Relaxed structures from a DFT study of the aqueous equilibrium C6H21N4³⁺ ⇌ C6H20N4²⁺ + H⁺; ligand, in any protonation state: triethylenetetramine

They can include metastable forms and fragments. Learned potentials proposed many of the starting structures.

A dissolved species (6 C, 21 H and 4 N atoms, charge +3, singlet), relaxed in B3LYP-D4 in a continuum of water:
31
pbc="F F F"
N 0.054 -0.77 -2.917
C 1.284 0.073 -2.796
C 1.249 1.016 -1.609
N 1.482 0.334 -0.304
C 1.453 1.225 0.898
C 1.204 0.348 2.124
N 0.033 -0.5 1.904
C -1.255 0.126 2.192
C -2.403 -0.709 1.653
N -2.313 -0.84 0.165
H 0.084 -1.332 -3.78
H -0.058 -1.433 -2.136
H 2.147 -0.606 -2.757
H 1.349 0.67 -3.714
H 0.287 1.542 -1.54
H 2.046 1.761 -1.732
H 0.755 -0.383 -0.106
H 0.637 1.942 0.742
H 2.403 1.769 0.958
H 2.074 -0.305 2.289
H 1.109 1.004 3.008
H 0.126 -1.369 2.43
H -1.423 0.277 3.275
H -1.283 1.122 1.722
H -3.37 -0.245 1.884
H -2.389 -1.729 2.063
H -1.423 -1.277 -0.113
H -2.362 0.077 -0.3
H -0.8 -0.194 -2.958
H 2.378 -0.174 -0.333
H -3.076 -1.419 -0.211

A dissolved species (6 C, 21 H and 4 N atoms, charge +3, singlet), relaxed in B3LYP-D4 in a continuum of water:
31
pbc="F F F"
N -1.792 -0.805 -2.04
C -0.796 -0.064 -2.874
C 0.506 0.219 -2.15
N 0.404 1.331 -1.158
C 1.679 1.679 -0.445
C 1.95 0.659 0.655
N 0.759 0.508 1.485
C 0.741 -0.671 2.345
C -0.659 -0.915 2.882
N -1.609 -1.124 1.747
H -2.617 -1.058 -2.602
H -2.134 -0.252 -1.241
H -1.28 0.857 -3.225
H -0.578 -0.698 -3.742
H 0.873 -0.674 -1.627
H 1.257 0.523 -2.891
H -0.264 1.084 -0.403
H 2.49 1.72 -1.183
H 1.525 2.681 -0.022
H 2.192 -0.321 0.217
H 2.844 0.992 1.214
H 0.618 1.349 2.049
H 1.431 -0.596 3.206
H 1.062 -1.541 1.748
H -0.695 -1.808 3.519
H -1.029 -0.053 3.452
H -2.585 -1.185 2.065
H -1.396 -1.987 1.228
H -1.399 -1.681 -1.665
H -1.536 -0.341 1.08
H 0.033 2.17 -1.624

A dissolved species (6 C, 21 H and 4 N atoms, charge +3, singlet), relaxed in B3LYP-D4 in a continuum of water:
31
pbc="F F F"
N -2.466 1.586 1.111
C -1.515 1.673 2.263
C -0.7 0.411 2.464
N 0.377 0.24 1.45
C 1.217 -0.991 1.598
C 1.929 -1.226 0.272
N 0.939 -1.245 -0.801
C 1.456 -1.039 -2.149
C 0.321 -0.782 -3.125
N -0.442 0.442 -2.73
H -3.046 2.436 1.056
H -1.988 1.493 0.202
H -2.122 1.843 3.161
H -0.877 2.552 2.098
H -0.216 0.462 3.448
H -1.331 -0.488 2.432
H -0.005 0.163 0.485
H 1.913 -0.846 2.433
H 0.532 -1.818 1.834
H 2.525 -2.154 0.348
H 2.632 -0.399 0.08
H 0.402 -2.115 -0.764
H 2.132 -0.168 -2.133
H 2.042 -1.897 -2.53
H -0.397 -1.614 -3.138
H 0.7 -0.622 -4.143
H -0.784 0.361 -1.762
H 0.147 1.286 -2.775
H -3.108 0.786 1.205
H 0.987 1.07 1.447
H -1.255 0.6 -3.34

A dissolved species (6 C, 21 H and 4 N atoms, charge +3, singlet), relaxed in B3LYP-D4 in a continuum of water:
31
pbc="F F F"
N -0.421 -0.827 -1.501
C -0.367 -2.286 -1.333
C 0.631 -2.711 -0.269
N 0.203 -2.256 1.112
C 1.052 -1.25 1.836
C 1.34 0.039 1.091
N 0.113 0.789 0.695
C 0.408 2.174 0.227
C -0.829 3.022 0.009
N -1.61 2.655 -1.211
H 0.381 -0.508 -2.052
H -1.252 -0.57 -2.037
H -1.371 -2.642 -1.05
H -0.091 -2.806 -2.266
H 1.635 -2.312 -0.461
H 0.697 -3.805 -0.234
H -0.773 -1.926 1.081
H 2.011 -1.737 2.055
H 0.536 -1.048 2.785
H 1.925 -0.124 0.176
H 1.933 0.674 1.763
H -0.552 0.824 1.481
H 1.013 2.091 -0.688
H 1.016 2.663 1
H -0.513 4.065 -0.121
H -1.515 2.97 0.865
H -2.375 3.327 -1.365
H -2.042 1.722 -1.143
H 0.161 -3.084 1.721
H -0.322 0.214 -0.11
H -1.022 2.663 -2.058

A dissolved species with 12 outer waters (6 C, 45 H, 4 N and 12 O atoms, charge +3, singlet), relaxed in B3LYP-D4 in a continuum of water:
67
pbc="F F F"
N -0.959 -0.273 1.14
C -0.432 -0.68 2.471
C 0.799 -1.567 2.374
N 1.928 -0.898 1.681
C 3.185 -1.692 1.565
C 3.976 -1.107 0.396
N 3.11 -1.067 -0.778
C 3.356 -0.003 -1.742
C 2.249 0.049 -2.786
N 0.91 0.178 -2.154
H -0.458 0.558 0.752
H -0.857 -1.035 0.427
H -1.216 -1.248 2.988
H -0.229 0.231 3.049
H 1.131 -1.825 3.388
H 0.578 -2.495 1.831
H 1.689 -0.691 0.69
H 3.732 -1.639 2.515
H 2.905 -2.736 1.367
H 4.9 -1.695 0.25
H 4.279 -0.077 0.642
H 3.088 -1.977 -1.24
H 3.388 0.953 -1.196
H 4.321 -0.105 -2.277
H 2.235 -0.864 -3.399
H 2.4 0.909 -3.452
H 0.629 -0.691 -1.652
H 0.87 0.947 -1.456
H -1.966 -0.028 1.214
H 2.147 0.013 2.163
H 0.167 0.352 -2.861
O -4.309 -0.534 -1.223
H -4.193 -0.35 -0.26
H -5.247 -0.747 -1.342
O -1.997 2.885 2.404
H -2.267 2.002 2.698
H -2.155 2.893 1.433
O 2.588 1.387 3.115
H 2.548 1.183 4.061
H 1.89 2.071 2.965
O -1.373 0.412 -3.864
H -2.067 0.972 -3.434
H -1.401 0.629 -4.808
O -3.791 0.157 1.388
H -4.176 -0.396 2.087
H -4.118 1.053 1.568
O 0.708 3.234 2.445
H -0.275 3.131 2.535
H 0.894 4.176 2.577
O -2.145 3.13 -0.374
H -2.615 2.637 -1.095
H -2.198 4.066 -0.622
O -2.386 -1.954 -2.699
H -3.097 -1.539 -2.162
H -2.031 -1.208 -3.231
O -3.299 1.703 -2.393
H -3.981 2.198 -2.874
H -3.762 0.916 -2.005
O -0.334 -2.054 -0.906
H -1.073 -2.166 -1.555
H 0.068 -2.936 -0.739
O 0.343 2.004 -0.037
H -0.502 2.467 -0.248
H 0.683 2.479 0.752
O 0.929 -4.459 -0.375
H 1.805 -4.266 -0.005
H 0.485 -4.975 0.316

A dissolved species with 12 outer waters (6 C, 45 H, 4 N and 12 O atoms, charge +3, singlet), relaxed in B3LYP-D4 in a continuum of water:
67
pbc="F F F"
N -1.091 0.525 1.002
C -0.45 0.972 2.266
C 0.636 0.018 2.738
N 1.698 -0.175 1.716
C 2.793 -1.123 2.078
C 3.301 -1.735 0.773
N 2.154 -2.242 0.024
C 2.311 -2.33 -1.421
C 1.008 -2.719 -2.1
N -0.109 -1.8 -1.732
H -1.988 1.031 0.825
H -0.493 0.706 0.172
H -1.223 1.02 3.043
H -0.054 1.983 2.108
H 1.104 0.423 3.644
H 0.221 -0.972 2.968
H 1.3 -0.614 0.857
H 3.575 -0.582 2.626
H 2.363 -1.894 2.733
H 4.061 -2.503 1.002
H 3.792 -0.956 0.17
H 1.849 -3.139 0.406
H 2.635 -1.346 -1.792
H 3.08 -3.063 -1.734
H 0.696 -3.736 -1.82
H 1.134 -2.684 -3.19
H -0.511 -2.02 -0.789
H 0.181 -0.797 -1.707
H -1.292 -0.504 1.004
H 2.108 0.75 1.449
H -0.879 -1.881 -2.405
O -3.523 1.718 0.245
H -3.788 2.612 0.512
H -3.466 1.735 -0.749
O -0.073 -3.814 2.607
H 0.884 -3.674 2.531
H -0.282 -3.561 3.52
O -0.851 2.298 -3.398
H -0.6 3.237 -3.195
H -0.665 2.165 -4.339
O 0.479 1.001 -1.393
H 0.06 1.399 -2.194
H 1.458 1.08 -1.516
O 3.186 1.416 -1.532
H 3.244 1.743 -0.605
H 3.747 0.626 -1.557
O -0.053 4.754 -2.552
H 0.167 4.466 -1.636
H -0.757 5.413 -2.45
O -3.355 1.651 -2.449
H -2.466 1.868 -2.822
H -3.559 0.763 -2.78
O -4.028 -2.784 0.58
H -4.464 -1.904 0.713
H -4.34 -3.095 -0.283
O 0.563 3.538 -0.112
H 0.426 2.65 -0.514
H -0.182 3.655 0.499
O -1.365 -2.246 0.733
H -2.316 -2.514 0.675
H -0.94 -2.812 1.418
O -5.194 -0.346 0.998
H -5.418 -0.214 1.931
H -4.616 0.42 0.76
O 2.785 2.348 1.034
H 2.038 2.938 0.775
H 3.352 2.86 1.629

A dissolved species with 12 outer waters (6 C, 45 H, 4 N and 12 O atoms, charge +3, singlet), relaxed in B3LYP-D4 in a continuum of water:
67
pbc="F F F"
N -1.267 0.197 0.926
C -0.677 -0.045 2.266
C 0.421 -1.094 2.265
N 1.562 -0.738 1.379
C 2.763 -1.619 1.484
C 3.526 -1.519 0.168
N 2.623 -1.877 -0.922
C 3.009 -1.451 -2.262
C 1.855 -1.693 -3.226
N 0.646 -0.954 -2.774
H -2.128 0.78 1.001
H -0.619 0.743 0.313
H -1.475 -0.393 2.935
H -0.306 0.916 2.646
H 0.809 -1.196 3.287
H 0.043 -2.072 1.936
H 1.278 -0.82 0.387
H 3.364 -1.296 2.344
H 2.411 -2.646 1.655
H 4.429 -2.154 0.225
H 3.864 -0.482 0.014
H 2.452 -2.885 -0.912
H 3.251 -0.376 -2.228
H 3.903 -1.976 -2.65
H 1.598 -2.761 -3.263
H 2.106 -1.358 -4.241
H 0.546 -1.071 -1.757
H 0.725 0.07 -2.964
H -1.548 -0.675 0.423
H 1.855 0.259 1.523
H -0.236 -1.319 -3.196
O -4.64 -0.319 -0.62
H -5.401 -0.631 -0.108
H -4.334 0.496 -0.157
O 1.219 3.072 3.804
H 0.897 2.358 4.406
H 0.43 3.592 3.585
O 0.419 1.995 -0.423
H 0.772 1.934 -1.339
H 1.178 2.093 0.195
O -3.548 1.888 0.659
H -3.024 2.559 0.154
H -3.999 2.37 1.367
O 0.877 1.833 -3.137
H 1.593 2.25 -3.639
H 0.044 2.319 -3.374
O -1.477 3.139 -3.503
H -1.709 3.288 -2.555
H -2.187 2.581 -3.854
O 0.418 1.059 5.513
H -0.545 1.023 5.627
H 0.652 0.184 5.163
O -2.374 -1.869 -0.691
H -2.459 -2.719 -0.2
H -3.253 -1.42 -0.635
O 2.284 1.962 1.594
H 3.216 2.221 1.533
H 1.922 2.4 2.412
O -1.831 3.47 -0.767
H -1.744 4.396 -0.494
H -0.966 3.039 -0.542
O -1.844 -2.137 -3.37
H -2.105 -2.07 -2.417
H -2.517 -1.636 -3.854
O -2.496 -4.273 0.679
H -2.58 -4.167 1.64
H -1.674 -4.777 0.564
